Relaxed point defects in Ca9Ge3O2 (P-3m1)

Each is one defect in a periodic cell, named by the atoms that it adds and removes. Nearby atoms may have rearranged, and its site needn't be the most stable one. Unless it was free, the lattice is the bulk crystal's, which may come from another functional.

Ge in place of one Ca atom (Ca35Ge13O8, charge -2, atomic moments summing to 0.7 μB), relaxed in r2SCAN:
56
Lattice="-6.7222 0 8.2361 -6.7222 0 -8.2361 0 -11.6432 0" pbc="T T T"
O -6.372 -7.828 -7.041
Ca -8.187 -1.106 -5.747
Ca -6.987 -9.382 -5.483
Ge -6.6 -3.716 -5.422
Ca -4.823 -0.781 -5.359
Ca -5.476 -6.621 -5.316
Ca -9.747 -7.887 -3.167
Ca -8.112 -4.981 -2.971
Ca -8.682 -11.018 -2.839
Ca -3.301 -7.838 -2.769
Ca -6.605 -2.002 -2.753
Ge -3.376 -1.913 -2.754
Ge -10.096 -2.053 -2.711
Ge -6.541 -7.683 -2.587
Ca -5.246 -10.45 -2.527
Ca -4.85 -4.748 -2.529
Ca -11.583 -4.885 -2.274
O -9.999 -9.698 -1.451
O -6.726 -3.87 -1.37
O -3.327 -9.682 -1.312
Ca -8.109 -8.849 -0.259
Ca -1.909 -2.889 -0.269
Ca -8.605 -2.944 -0.217
Ca -1.347 -8.85 -0.131
Ge -3.432 -5.633 -0.082
Ca -11.371 -8.376 0.009
Ca -6.789 -5.777 0.024
Ge -6.743 -0.025 -0.037
Ca -10.148 -11.562 0.056
Ca -3.442 -11.595 0.06
Ge -9.945 -5.731 0.064
Ca -4.735 -8.457 0.212
Ca -11.985 -2.82 0.234
Ca -5.24 -2.819 0.178
Ca -0.406 -5.826 0.356
O -6.715 -7.752 1.373
O -3.35 -1.981 1.355
O -10.083 -1.9 1.358
Ge -2.698 -7.182 2.095
Ca -8.652 -7.007 2.516
Ca -3.218 -4.093 2.63
Ca -8.232 -1.103 2.563
Ge -9.984 -9.764 2.724
Ca -6.706 -9.727 2.652
Ca -10.058 -3.845 2.716
Ge -3.422 -9.946 2.806
Ge -6.704 -3.841 2.763
Ca -4.782 -1.049 2.947
Ca -5.46 -6.621 2.999
Ca -8.625 -10.845 5.417
Ca -8.121 -4.97 5.388
Ge -6.718 -7.732 5.534
Ca -6.59 -2.025 5.537
Ca -5.216 -10.442 5.663
O -6.751 -3.906 6.963
Ge -6.747 -0.046 8.169

Ge in place of one Ca atom (Ca35Ge13O8, charge -4), loosely relaxed in r2SCAN:
56
Lattice="-6.7222 0 8.2361 -6.7222 0 -8.2361 0 -11.6432 0" pbc="T T T"
O -6.398 -7.79 -7.04
Ca -8.228 -1.139 -5.725
Ca -7.156 -9.307 -5.452
Ge -6.595 -3.734 -5.442
Ca -4.857 -0.734 -5.379
Ca -5.445 -6.649 -5.318
Ca -9.901 -7.87 -3.153
Ca -8.107 -5.078 -3.002
Ca -8.68 -10.987 -2.814
Ge -3.418 -1.83 -2.764
Ca -3.34 -7.803 -2.739
Ca -6.626 -2.007 -2.743
Ge -6.519 -7.695 -2.558
Ca -4.872 -4.707 -2.589
Ca -5.238 -10.461 -2.521
Ge -10.211 -1.918 -2.547
Ca -11.516 -4.769 -2.345
O -10.008 -9.689 -1.391
O -6.743 -3.871 -1.371
O -3.331 -9.678 -1.308
Ge -3.335 -5.574 -0.271
Ca -1.94 -2.899 -0.292
Ca -8.097 -8.838 -0.248
Ca -1.341 -8.8 -0.18
Ca -8.604 -2.956 -0.194
Ca -6.782 -5.782 -0.001
Ge -6.76 -0.036 -0.05
Ge -0.074 -0.038 -0.031
Ca -10.092 -11.56 0.061
Ca -3.458 -11.572 0.124
Ca -11.383 -8.428 0.06
Ge -9.983 -5.737 0.087
Ca -4.716 -8.421 0.214
Ca -5.224 -2.852 0.174
Ca -11.982 -2.754 0.185
Ca -0.297 -5.787 0.283
O -6.708 -7.728 1.375
O -3.354 -2.034 1.357
O -10.101 -1.88 1.371
Ge -2.82 -7.608 2.136
Ca -8.633 -7 2.524
Ca -3.062 -4.341 2.513
Ca -8.251 -1.064 2.563
Ge -9.962 -9.742 2.714
Ca -6.602 -9.716 2.686
Ca -10.064 -3.829 2.699
Ge -6.784 -3.826 2.718
Ge -3.476 -10.158 2.94
Ca -5.436 -6.552 3.001
Ca -4.783 -1.184 3.004
Ca -8.627 -10.791 5.417
Ca -8.134 -5.023 5.405
Ge -6.705 -7.773 5.495
Ca -6.708 -2.024 5.528
Ca -5.19 -10.552 5.7
O -6.756 -3.887 6.938

Ge in place of one Ca atom (Ca35Ge13O8, charge -1, atomic moments summing to 0.3 μB), relaxed in r2SCAN:
56
Lattice="-6.7222 0 8.2361 -6.7222 0 -8.2361 0 -11.6432 0" pbc="T T T"
O -6.401 -7.84 -7.054
Ca -8.164 -1.115 -5.751
Ca -6.938 -9.416 -5.489
Ge -6.617 -3.718 -5.454
Ca -4.804 -0.794 -5.358
Ca -5.557 -6.614 -5.293
Ca -9.764 -7.874 -3.091
Ca -8.092 -4.991 -2.991
Ca -8.659 -10.996 -2.83
Ca -3.286 -7.869 -2.8
Ge -10.081 -2.01 -2.775
Ca -6.588 -2.029 -2.768
Ge -3.358 -1.979 -2.737
Ge -6.547 -7.697 -2.572
Ca -5.248 -10.459 -2.536
Ca -4.818 -4.799 -2.463
O -10.006 -9.694 -1.451
O -6.707 -3.884 -1.363
O -3.333 -9.693 -1.328
Ca -8.125 -8.86 -0.241
Ca -8.618 -2.949 -0.245
Ca -1.889 -2.904 -0.249
Ca -1.37 -8.835 -0.125
Ca -3.417 -11.599 0.031
Ca -11.376 -8.393 0.042
Ca -6.822 -5.781 0.038
Ge -3.412 -5.784 0.026
Ge -9.96 -5.736 0.037
Ge -6.726 -0.027 -0.033
Ca -10.148 -11.565 0.056
Ca -4.802 -8.511 0.179
Ca -11.979 -2.819 0.215
Ca -5.258 -2.804 0.196
Ca -0.341 -5.819 0.3
O -10.082 -1.912 1.342
O -6.74 -7.759 1.375
O -3.35 -1.962 1.358
Ge -2.627 -7.085 2.267
Ca -8.687 -6.995 2.509
Ca -8.218 -1.131 2.543
Ge -9.992 -9.78 2.726
Ge -3.403 -9.78 2.706
Ca -6.767 -9.7 2.687
Ca -3.269 -4.006 2.683
Ca -10.086 -3.858 2.715
Ge -6.694 -3.841 2.752
Ca -4.771 -0.941 2.911
Ca -5.461 -6.629 2.981
Ca -8.093 -4.961 5.343
Ca -8.625 -10.87 5.419
Ge -6.72 -7.726 5.524
Ca -6.573 -2.026 5.509
Ca -5.242 -10.419 5.7
Ca -4.852 -4.874 5.935
O -6.742 -3.907 6.948
Ge -6.752 -0.052 8.162

Ge in place of one Ca atom (Ca35Ge13O8, charge -3, atomic moments summing to 0.3 μB), relaxed in r2SCAN:
56
Lattice="-6.7222 0 8.2361 -6.7222 0 -8.2361 0 -11.6432 0" pbc="T T T"
O -6.378 -7.834 -7.032
Ca -8.207 -1.087 -5.741
Ca -6.928 -9.41 -5.469
Ge -6.572 -3.692 -5.408
Ca -5.463 -6.613 -5.328
Ca -4.823 -0.795 -5.341
Ca -9.691 -7.937 -3.343
Ca -8.121 -4.98 -2.988
Ca -8.686 -11.054 -2.841
Ca -6.612 -2.004 -2.755
Ge -3.371 -1.875 -2.76
Ca -3.33 -7.823 -2.738
Ge -10.103 -2.108 -2.678
Ge -6.546 -7.677 -2.6
Ca -4.864 -4.724 -2.562
Ca -5.242 -10.451 -2.489
Ca -11.583 -4.913 -2.243
O -9.993 -9.704 -1.461
O -6.74 -3.87 -1.376
O -3.324 -9.67 -1.282
Ca -8.104 -8.84 -0.287
Ca -1.911 -2.859 -0.282
Ge -3.439 -5.513 -0.168
Ca -8.599 -2.945 -0.201
Ca -1.357 -8.848 -0.087
Ca -11.391 -8.357 -0.045
Ca -6.771 -5.777 0.014
Ge -6.765 -0.039 -0.034
Ca -3.464 -11.581 0.109
Ca -10.153 -11.55 0.067
Ge -9.945 -5.734 0.097
Ca -11.98 -2.821 0.238
Ca -5.232 -2.828 0.159
Ca -4.681 -8.422 0.275
Ca -0.452 -5.808 0.402
O -3.357 -1.997 1.346
O -6.71 -7.753 1.377
O -10.08 -1.891 1.362
Ge -2.774 -7.028 1.957
Ca -8.649 -7.026 2.529
Ca -6.668 -9.75 2.632
Ca -3.204 -4.087 2.616
Ca -8.247 -1.089 2.585
Ge -9.999 -9.765 2.731
Ca -10.039 -3.839 2.715
Ge -6.721 -3.839 2.754
Ge -3.393 -10.144 2.859
Ca -5.481 -6.603 3.015
Ca -4.787 -1.118 2.972
Ca -8.601 -10.816 5.446
Ca -8.142 -4.975 5.415
Ge -6.742 -7.748 5.531
Ca -6.584 -2.041 5.547
Ca -5.187 -10.459 5.632
O -6.752 -3.911 6.971
Ge -6.741 -0.052 8.167

O in place of one Ca atom (Ca35Ge12O9, charge -2), relaxed in r2SCAN:
56
Lattice="-6.7222 0 8.2361 -6.7222 0 -8.2361 0 -11.6432 0" pbc="T T T"
O -6.655 -7.78 -6.991
Ca -5.012 -0.921 -5.587
Ca -6.864 -9.521 -5.502
Ca -5.283 -6.755 -5.456
Ge -6.618 -3.779 -5.511
Ca -8.402 -1.032 -5.55
O -10.103 -5.833 -4.085
Ca -9.767 -7.885 -3.101
Ca -8.211 -5.039 -2.975
Ca -4.89 -10.684 -2.822
Ca -3.314 -7.838 -2.772
Ca -6.641 -2.058 -2.802
Ge -10.039 -1.962 -2.758
Ge -3.32 -1.921 -2.765
Ge -6.623 -7.824 -2.684
Ca -8.307 -10.794 -2.594
Ca -4.897 -4.803 -2.633
O -10.024 -9.703 -1.438
O -6.7 -3.92 -1.414
O -3.33 -9.705 -1.338
Ca -11.809 -8.594 -0.185
Ca -8.475 -2.94 -0.165
Ca -1.741 -2.821 -0.173
Ca -5.133 -8.763 -0.111
Ge -3.399 -5.784 -0.105
Ca -10.12 -11.595 0.006
Ca -3.399 -11.611 0.048
Ca -8.467 -8.659 -0.043
Ge -10.034 -5.819 0.002
Ca -6.717 -5.813 -0.007
Ca -11.798 -2.927 0.032
Ge -6.69 -0.051 -0.015
Ge -13.414 -0.032 -0.027
Ca -5.093 -2.929 0.057
Ca -1.841 -8.555 0.199
Ca -0.222 -5.737 0.22
O -6.703 -7.777 1.322
O -3.333 -2.003 1.325
O -10.064 -1.929 1.317
Ca -3.148 -4.103 2.64
Ge -3.414 -9.851 2.687
Ge -10.044 -9.739 2.706
Ca -6.696 -9.697 2.674
Ca -8.375 -6.852 2.673
Ca -4.894 -6.833 2.676
Ca -10.048 -3.863 2.674
Ge -6.697 -3.921 2.701
Ca -8.399 -1.003 2.697
Ca -4.952 -1.137 2.753
Ca -4.902 -10.655 5.408
Ge -6.697 -7.779 5.439
Ca -8.205 -4.931 5.447
Ca -6.606 -2.05 5.473
Ca -4.89 -4.999 5.621
Ca -8.278 -10.651 5.66
O -6.702 -3.911 6.894

O in place of one Ca atom (Ca35Ge12O9, charge -4), loosely relaxed in r2SCAN:
56
Lattice="-6.7222 0 8.2361 -6.7222 0 -8.2361 0 -11.6432 0" pbc="T T T"
O -6.417 -7.682 -7.357
Ca -6.417 -9.734 -5.944
Ca -5.206 -1.136 -5.641
Ge -6.718 -3.757 -5.497
O -7.824 -8.187 -5.284
Ca -8.677 -0.919 -5.335
Ca -6.055 -6.822 -5.234
Ca -9.22 -7.969 -3.753
Ca -4.742 -10.708 -2.88
Ca -6.711 -2.039 -2.739
Ge -3.384 -1.966 -2.68
Ge -10.042 -1.942 -2.724
Ca -5.057 -4.875 -2.638
Ca -8.12 -10.681 -2.454
Ca -3.392 -7.706 -2.483
Ca -8.408 -4.928 -2.55
Ge -6.535 -7.622 -2.284
O -9.948 -9.723 -1.448
O -3.393 -9.703 -1.294
O -6.707 -3.861 -1.308
Ca -11.735 -8.329 -0.617
Ca -8.516 -8.393 -0.18
Ca -11.584 -2.878 -0.186
Ge -3.373 -5.656 -0.08
Ca -4.903 -2.916 -0.086
Ca -5.198 -8.884 0.032
Ge -10.048 -5.66 -0.033
Ca -0.047 -5.689 0.017
Ca -1.554 -2.771 0.043
Ge -13.353 -0.088 -0.047
Ge -6.719 -0.103 -0.026
Ca -3.336 -11.571 0.06
Ca -10.081 -11.466 0.13
Ca -8.287 -2.799 0.117
Ca -6.633 -5.738 0.216
Ca -1.951 -8.18 0.922
O -6.879 -7.785 1.434
O -3.334 -1.99 1.359
O -10.103 -1.945 1.381
Ge -3.842 -10.023 2.615
Ca -6.96 -9.834 2.626
Ca -3.105 -4.168 2.571
Ca -10.272 -4.021 2.576
Ca -5.192 -1.212 2.606
Ge -10.069 -9.846 2.75
Ca -8.723 -7.001 2.73
Ge -6.772 -3.896 2.778
Ca -5.271 -7.003 2.913
Ca -8.685 -1.062 3.018
Ca -4.737 -10.719 5.319
Ge -6.916 -7.592 5.385
Ca -8.358 -4.744 5.428
Ca -5.042 -4.909 5.467
Ca -6.697 -1.892 5.56
Ca -8.134 -10.319 5.89
O -6.674 -3.814 6.84

O in place of one Ca atom (Ca35Ge12O9, charge -3, atomic moments summing to 0.3 μB), loosely relaxed in r2SCAN:
56
Lattice="-6.7222 0 8.2361 -6.7222 0 -8.2361 0 -11.6432 0" pbc="T T T"
O -6.415 -7.683 -7.356
Ca -6.436 -9.722 -5.931
Ca -5.218 -1.153 -5.638
Ge -6.758 -3.784 -5.458
O -7.857 -8.139 -5.295
Ca -8.667 -0.883 -5.344
Ca -6.047 -6.826 -5.232
Ca -9.206 -8.035 -3.729
Ca -4.731 -10.708 -2.892
Ge -10.046 -2.003 -2.767
Ca -6.698 -2.038 -2.746
Ge -3.379 -1.982 -2.678
Ca -5.043 -4.873 -2.636
Ca -3.383 -7.707 -2.488
Ca -8.362 -4.89 -2.54
Ca -8.105 -10.724 -2.417
Ge -6.551 -7.617 -2.294
O -9.939 -9.739 -1.457
O -3.383 -9.697 -1.302
O -6.698 -3.856 -1.305
Ca -11.734 -8.339 -0.608
Ca -8.516 -8.398 -0.185
Ca -11.582 -2.869 -0.194
Ge -10.041 -5.666 -0.088
Ca -4.904 -2.905 -0.09
Ca -3.34 -11.569 0.049
Ca -5.201 -8.889 0.022
Ge -3.387 -5.668 -0.026
Ca -0.066 -5.684 0.043
Ca -1.552 -2.754 0.038
Ge -13.343 -0.084 -0.04
Ge -6.713 -0.116 -0.006
Ca -8.282 -2.793 0.123
Ca -10.089 -11.46 0.15
Ca -6.629 -5.735 0.213
Ca -1.946 -8.2 0.894
O -6.881 -7.79 1.428
O -10.106 -1.959 1.388
O -3.334 -1.978 1.364
Ge -3.84 -10.002 2.612
Ca -6.97 -9.844 2.619
Ca -3.136 -4.07 2.553
Ca -10.284 -4.041 2.56
Ca -5.197 -1.184 2.606
Ca -8.723 -7.013 2.727
Ge -10.079 -9.838 2.753
Ge -6.719 -3.918 2.788
Ca -5.295 -7.02 2.874
Ca -8.696 -1.058 3.027
Ca -4.734 -10.728 5.322
Ge -6.864 -7.576 5.37
Ca -8.363 -4.743 5.429
Ca -5.084 -4.891 5.501
Ca -6.703 -1.886 5.558
Ca -8.118 -10.317 5.893
O -6.682 -3.815 6.846

One Ge vacancy (Ca72Ge23O16, charge +2), relaxed in r2SCAN:
111
Lattice="-6.7222 -11.6432 0 -13.4444 0 0 0 0 -16.4722" pbc="T T T"
Ge -6.718 -0.001 -16.451
O -13.444 -7.761 -15.127
O -6.72 -7.76 -15.137
O -10.085 -1.941 -15.125
O -3.359 -1.941 -15.127
Ca -6.72 -9.736 -13.88
Ca -8.433 -6.773 -13.883
Ca -5.009 -6.768 -13.877
Ca -13.444 -9.674 -13.76
Ca -15.085 -6.792 -13.774
Ca -11.799 -6.793 -13.773
Ca -10.101 -3.847 -13.773
Ca -3.339 -3.845 -13.772
Ca -11.747 -1.002 -13.779
Ca -5.018 -0.987 -13.763
Ca -1.701 -0.993 -13.774
Ge -16.845 -9.683 -13.699
Ge -10.053 -9.685 -13.696
Ge -13.456 -3.883 -13.735
Ge -6.725 -3.923 -13.7
Ca -8.432 -0.985 -13.749
Ca -16.679 -7.795 -10.951
Ge -13.438 -7.764 -10.981
Ca -15.094 -4.834 -10.957
Ca -11.805 -4.837 -10.96
Ca -13.451 -1.984 -10.964
Ge -10.079 -1.939 -10.987
Ge -3.357 -1.934 -10.981
Ca -18.388 -10.769 -10.949
Ca -8.486 -10.759 -10.943
Ca -15.122 -10.665 -10.934
Ca -11.753 -10.673 -10.942
Ca -10.208 -7.796 -10.947
Ca -8.438 -4.725 -10.942
Ca -5.01 -4.727 -10.948
Ca -6.718 -1.949 -10.937
O -16.806 -9.7 -9.59
O -10.079 -9.7 -9.588
O -13.443 -3.88 -9.594
O -6.722 -3.883 -9.584
Ge -6.72 -11.602 -8.274
Ge -10.047 -5.84 -8.272
Ge -3.401 -5.841 -8.281
Ca -11.755 -2.903 -8.253
Ca -15.112 -8.744 -8.223
Ca -11.783 -8.75 -8.228
Ca -13.441 -5.822 -8.239
Ca -8.393 -2.883 -8.219
Ca -5.043 -2.887 -8.225
Ca -1.68 -2.906 -8.24
Ca -10.056 0 -8.221
Ge -6.72 0 -8.235
Ca -3.381 -0.004 -8.224
Ca -18.428 -8.766 -8.141
Ca -8.46 -8.761 -8.142
Ca -6.718 -5.754 -8.139
O -13.445 -7.761 -6.884
O -6.719 -7.763 -6.886
O -10.082 -1.935 -6.883
O -3.358 -1.938 -6.882
Ge -16.81 -9.706 -5.494
Ca -13.444 -9.671 -5.505
Ge -10.094 -9.703 -5.495
Ca -6.723 -9.664 -5.483
Ca -15.099 -6.806 -5.524
Ca -11.779 -6.805 -5.531
Ca -8.366 -6.805 -5.49
Ca -5.064 -6.806 -5.491
Ge -13.455 -3.884 -5.525
Ge -6.729 -3.88 -5.495
Ca -3.362 -3.85 -5.523
Ca -10.085 -3.849 -5.526
Ca -11.74 -0.976 -5.527
Ca -8.424 -0.98 -5.504
Ca -5.013 -0.982 -5.508
Ca -1.698 -0.974 -5.527
Ca -18.457 -10.675 -2.718
Ca -15.144 -10.663 -2.713
Ca -11.743 -10.665 -2.715
Ca -8.436 -10.674 -2.719
Ca -16.792 -7.792 -2.721
Ge -13.437 -7.76 -2.749
Ca -10.095 -7.794 -2.723
Ge -6.715 -7.76 -2.745
Ca -15.108 -4.84 -2.72
Ca -11.788 -4.841 -2.724
Ca -8.389 -4.827 -2.718
Ca -5.06 -4.827 -2.719
Ca -13.444 -1.968 -2.727
Ca -6.72 -1.964 -2.717
Ge -10.074 -1.937 -2.749
Ge -3.355 -1.938 -2.749
O -16.799 -9.706 -1.359
O -10.087 -9.706 -1.357
O -13.444 -3.881 -1.368
O -6.722 -3.874 -1.358
Ca -15.127 -8.729 -0.003
Ca -11.763 -8.728 -0.007
Ca -8.399 -8.733 -0.042
Ca -5.042 -8.732 -0.043
Ge -16.801 -5.82 -0.008
Ca -13.446 -5.822 -0.022
Ge -10.089 -5.819 -0.008
Ca -6.721 -5.825 -0.047
Ca -11.76 -2.91 -0.025
Ca -8.403 -2.912 -0.002
Ca -5.038 -2.914 -0.004
Ca -1.681 -2.908 -0.023
Ge -13.443 -0.005 -0.009
Ca -10.083 0 -0.003
Ca -3.36 -0.001 -0.004

One Ca vacancy (Ca71Ge24O16, charge -2), relaxed in r2SCAN:
111
Lattice="-6.7222 -11.6432 0 -13.4444 0 0 0 0 -16.4722" pbc="T T T"
Ca -10.068 -11.635 -16.459
Ca -13.425 -5.816 -16.469
Ca -6.684 -5.818 -16.467
Ca -15.096 -2.904 -16.455
Ge -6.523 -0.001 -16.456
Ca -18.437 -8.851 -16.398
Ca -15.173 -8.83 -16.406
Ge -16.805 -5.834 -16.443
O -13.417 -7.737 -15.101
O -6.749 -7.734 -15.096
O -10.082 -1.93 -15.127
O -3.356 -1.948 -15.111
Ca -8.478 -0.582 -14.175
Ca -11.679 -0.536 -14.238
Ca -8.402 -6.56 -13.865
Ca -15.109 -6.791 -13.774
Ca -11.75 -6.613 -13.839
Ge -6.704 -3.881 -13.755
Ca -3.386 -3.843 -13.765
Ca -5.045 -0.978 -13.787
Ca -1.676 -0.991 -13.757
Ge -10.098 -9.691 -13.716
Ca -5.053 -6.822 -13.743
Ge -13.473 -3.897 -13.75
Ge -16.792 -9.54 -13.62
Ca -13.25 -9.51 -13.596
Ca -6.973 -9.498 -13.59
Ca -10.119 -3.541 -13.558
Ca -13.187 -2.07 -11.152
Ca -10.051 -7.956 -11.068
Ca -6.916 -2.068 -11.147
Ca -18.417 -10.665 -11.037
Ca -15.16 -10.676 -10.982
Ca -15.096 -4.779 -10.98
Ca -5.074 -4.82 -10.957
Ge -3.354 -1.944 -10.98
Ca -11.75 -10.808 -10.86
Ca -16.771 -7.762 -10.918
Ge -13.418 -7.762 -10.935
Ge -6.726 -7.751 -10.938
Ca -8.415 -4.968 -10.858
Ge -10.06 -1.938 -10.869
Ca -8.391 -10.833 -10.82
Ca -11.77 -5.017 -10.848
O -16.803 -9.707 -9.598
O -10.079 -9.748 -9.57
O -13.414 -3.89 -9.613
O -6.742 -3.888 -9.61
Ca -5.075 -8.775 -8.262
Ge -3.358 -5.793 -8.258
Ca -5.039 -2.893 -8.283
Ca -1.662 -2.865 -8.291
Ca -10.103 -11.637 -8.227
Ca -15.122 -8.777 -8.205
Ca -11.784 -8.756 -8.205
Ca -8.407 -8.754 -8.177
Ca -13.479 -5.824 -8.241
Ge -10.08 -5.849 -8.211
Ca -6.733 -5.82 -8.234
Ca -11.768 -2.899 -8.228
Ca -8.37 -2.858 -8.231
Ge -13.437 -0.002 -8.232
Ca -10.106 -0.005 -8.244
Ge -6.725 0 -8.235
O -13.467 -7.751 -6.856
O -6.694 -7.757 -6.864
O -10.078 -1.934 -6.873
O -3.359 -1.896 -6.902
Ge -16.808 -9.703 -5.602
Ca -5.006 -6.676 -5.636
Ca -15.097 -6.645 -5.586
Ca -5.039 -0.837 -5.625
Ca -1.681 -0.829 -5.627
Ge -10.092 -9.701 -5.492
Ca -11.769 -6.819 -5.538
Ca -8.344 -6.834 -5.489
Ge -13.458 -3.88 -5.538
Ca -10.047 -3.867 -5.537
Ge -6.705 -3.897 -5.537
Ca -11.713 -0.983 -5.466
Ca -8.461 -0.93 -5.471
Ca -3.353 -3.698 -5.415
Ca -13.636 -9.562 -5.302
Ca -6.499 -9.582 -5.334
Ca -16.8 -8.098 -2.908
Ca -6.533 -2.156 -2.9
Ca -13.665 -2.134 -2.877
Ge -10.077 -2.101 -2.852
Ge -3.364 -1.958 -2.757
Ca -11.771 -10.693 -2.681
Ca -8.405 -10.663 -2.699
Ca -10.111 -7.821 -2.736
Ge -6.737 -7.766 -2.718
Ge -13.416 -7.742 -2.719
Ca -8.404 -4.861 -2.682
Ca -11.789 -4.842 -2.72
Ca -5.051 -5.063 -2.645
Ca -15.148 -5.039 -2.603
Ca -18.414 -11.061 -2.291
Ca -15.213 -11.099 -2.241
O -10.086 -9.697 -1.362
O -13.467 -3.901 -1.371
O -6.691 -3.911 -1.378
O -16.805 -9.711 -1.343
Ca -11.698 -2.795 -0.088
Ge -6.919 -11.639 -0.014
Ca -11.775 -8.74 0
Ca -8.395 -8.717 -0.014
Ge -10.082 -5.808 -0.032
Ca -5.032 -2.896 -0.031
Ca -8.434 -2.81 -0.047
